Relaxed surfaces of ScSe (P63/mmc)

Miller indices refer to the conventional cell with roughly a = 3.8 Å, c = 6.5 Å. A slab's termination, or an adsorbate's site, needn't be the most stable one. Unless it was free, the lattice is the bulk crystal's, which may come from another functional.

A (10-10) slab with H added as an adsorbate (HSc12Se12), relaxed in r2SCAN with the first 14 atoms held:
25
Lattice="3.8081 6.577 0 -3.8081 6.577 0 0 0 23.6945" pbc="T T F"
Se 0 4.933 6.208
Se 0 11.51 6.208
Sc -1.904 3.388 7.379
Sc 1.904 3.388 7.379
Sc -1.904 6.478 7.379
Sc 1.904 6.478 7.379
Se 0 1.644 8.343
Se 0 8.221 8.343
Se -1.904 4.933 9.556
Se 1.904 4.933 9.556
Sc 0 0 10.597
Sc 0 3.289 10.597
Sc 0 6.577 10.597
Sc 0 9.866 10.597
Se -1.904 8.2 11.685
Se 1.904 8.243 11.685
Se 0.033 4.933 12.824
Se -0.033 11.51 12.824
Sc 1.904 6.708 13.831
Sc -1.904 9.735 13.831
Sc -1.904 3.323 13.961
Sc -1.904 6.543 13.961
Se 0 1.644 14.991
Se 0 8.221 14.991
H -1.904 4.933 15.149

A (10-10) slab with NH2 added as an adsorbate (H2NSc12Se12), relaxed in r2SCAN with the first 14 atoms held:
27
Lattice="3.8081 6.577 0 -3.8081 6.577 0 0 0 23.6945" pbc="T T F"
Se 0 4.933 6.208
Se 0 11.51 6.208
Sc -1.904 3.388 7.379
Sc 1.904 3.388 7.379
Sc -1.904 6.478 7.379
Sc 1.904 6.478 7.379
Se 0 1.644 8.343
Se 0 8.221 8.343
Se -1.904 4.933 9.556
Se 1.904 4.933 9.556
Sc 0 0 10.597
Sc 0 3.289 10.597
Sc 0 6.577 10.597
Sc 0 9.866 10.597
Se -1.904 8.237 11.696
Se 1.904 8.205 11.696
Se -0.025 4.933 12.834
Se 0.024 11.51 12.834
Sc -1.905 6.689 13.843
Sc 1.903 9.755 13.843
Sc 1.903 3.316 14.011
Sc 1.903 6.549 14.012
Se -0.001 1.645 15.017
Se -0.001 8.222 15.017
N 1.903 4.933 15.5
H 1.097 4.934 16.12
H 2.709 4.935 16.119
